Relaxed crystal structures

MoCr2C (Cmcm), relaxed in r2SCAN:
{"group": "Cmcm", "cell": {"a": 2.923, "b": 8.539, "c": 6.71}, "sites": [["Mo", "4c", 0, 0.0602, 0.25], ["Cr", "8f", 0, 0.3502, 0.0589], ["C", "4c", 0, 0.7658, 0.25]]}

Ta4MoC4 (I4/m), relaxed in PBEsol:
{"group": "I4/m", "cell": {"a": 6.901, "c": 4.425}, "sites": [["Ta", "8h", 0.1942, 0.3936, 0], ["Mo", "2a", 0, 0, 0], ["C", "8h", 0.0982, 0.7006, 0]]}

Mo2Ga2C (P-3m1), relaxed in r2SCAN:
{"group": "P-3m1", "cell": {"a": 3.07, "c": 8.732}, "sites": [["C", "1a", 0, 0, 0], ["Mo", "2d", "1/3", "2/3", 0.1307], ["Ga", "2d", "2/3", "1/3", 0.375]]}
